Relaxed surfaces of MgZnSe2 (Pmn21)

Miller indices refer to the conventional cell with roughly a = 4.1 Å, b = 8.3 Å, c = 5.9 Å. A slab's termination, or an adsorbate's site, needn't be the most stable one. Unless it was free, the lattice is the bulk crystal's, which may come from another functional.

A (010) slab (6 Mg, 12 Se and 6 Zn atoms), relaxed in r2SCAN+rVV10 with the first 12 atoms held:
24
Lattice="4.0797 0 0 0 5.7825 0 0 0 37.0123" pbc="T T F"
Se 2.04 1.361 13.446
Zn 0 5.755 13.43
Zn 2.04 2.864 15.379
Se 0 4.252 15.363
Se 2.04 1.515 17.423
Mg 0 5.778 17.428
Mg 2.04 2.887 19.585
Se 0 4.406 19.589
Se 2.04 1.361 21.649
Zn 0 5.755 21.633
Zn 2.04 2.864 23.582
Se 0 4.252 23.566
Se 0 4.364 7.021
Zn 2.04 3.309 7.675
Mg 0 0.003 9.139
Se 2.04 1.517 9.259
Mg 2.04 2.913 11.414
Se 0 4.438 11.358
Mg 0 0.021 25.598
Se 2.04 1.547 25.654
Se 0 4.408 27.753
Mg 2.04 2.895 27.874
Zn 0 0.418 29.337
Se 2.04 1.473 29.991
